Trigonal Li2TiCl6 from first principles

Li2TiCl6 was modelled from Li2HfBr6 (P-31m; itself a constructed crystal) by replacing Hf by Ti, then replacing Br by Cl.

How was it computed?
VASP relaxed the cell in HSE06+D3, with PBE PAW potentials (Li_sv, Cl, Ti_sv), a 520 eV cutoff, Gaussian smearing of 0.02 eV, 25% exact exchange screened at 0.2 1/Å, and energies, forces and stresses corrected to twice the k-points along each axis by r2SCAN's change. A copy was also relaxed with r2SCAN+D3(BJ) (VASP) and the machine-learned potential PET-OMAD-S+D3(BJ).

Computing times, on virtual CPUs of a shared Intel Xeon server
Method | k-points | One run
HSE06+D3 (VASP) | 3×3×3 | 5.3 min on 6 CPUs
r2SCAN+D3(BJ) (VASP) | 5×5×4 | 2.6 min on 1 CPU
r2SCAN+rVV10 (VASP) | 5×5×4 | 4.6 min on 1 CPU
r2SCAN-L (VASP) | 5×5×4 | 4 min on 1 CPU
CAM-B3LYP (VASP) | 3×3×2 | 2.2 min on 4 CPUs
HSE06+BSE (VASP) | 5×5×5 | 26 min on 16 CPUs
PET-OMAD-S+D3(BJ) | n/a | under 1 s on 1 CPU
One run is the wall time to compute the 9-atom cell from scratch, at fixed geometry with those k-points, plus any analysis of its bands, orbitals and charges, which differs between methods. Semilocal runs correct the energies, forces and stresses of HSE06+D3 (VASP) for a coarse k-mesh, and a single run's time leaves them out. The time of a method with +BSE in its name includes its semilocal bands and screening, but not the run whose gap it borrows.

HSE06+D3 (VASP): In tests on layered crystals, this functional mostly had a layer's own lattice within 1%, but put the layers 2 to 3% too far apart. The HSE06+D3 k-mesh is coarse, which can put its gap about 0.05 eV off.

Where are the atoms?
The crystal is trigonal (P-31m). Its primitive cell in POSCAR format:
Li2TiCl6
1.0
6.1827 0 0
-3.0914 5.3544 0
0 0 5.9517
Li Cl Ti
2 6 1
Direct
0.3333 0.6667 0
0.6667 0.3333 0
0.3092 0 0.2262
0.6908 0 0.7738
0 0.3092 0.2262
0 0.6908 0.7738
0.6908 0.6908 0.2262
0.3092 0.3092 0.7738
0 0 0

What does the calculation predict?
Property | HSE06+D3 | r2SCAN+D3(BJ) | PET-OMAD-S+D3(BJ)
Band gap (eV) | 3.60 | 2.45 | n/a
Formation energy (eV/atom) | n/a | −1.990 | −1.805
Volume per atom (Å³) | 21.89 | 20.81 | 19.50
Bulk modulus (GPa) | n/a | n/a | 22

In HSE06+D3 the gap is nearly direct. CAM-B3LYP typically makes a semiconductor's gap 2.5 eV too wide. The hybrid CAM-B3LYP in the program VASP disagrees on the band gap, giving 6.66 eV. Excitons were added by the Bethe-Salpeter equation (HSE06+BSE, in VASP), on r2SCAN bands moved rigidly to the gap of HSE06+D3. In tests, such excitons' binding energies lay 10 to 90% above those of published calculations. The ions are held still. In a polar crystal their screening weakens the real binding, at times severalfold if it is well under 1 eV. HSE06's gap is often 1 to 3 eV too narrow in a wide-gap crystal, and about 1 eV in a thin film, which puts the excitons too low by as much, and an index up to 15% too high. In HSE06+BSE, the lowest direct exciton's binding energy is 1.76 eV and the lowest bright exciton's energy is 2.09 eV. The binding energy counts from the smallest direct gap, and that exciton is dark or weak.

What is known of its stability?
At 0 K, PET-OMAD-S+D3(BJ) finds no imaginary vibration in a supercell of 72 atoms.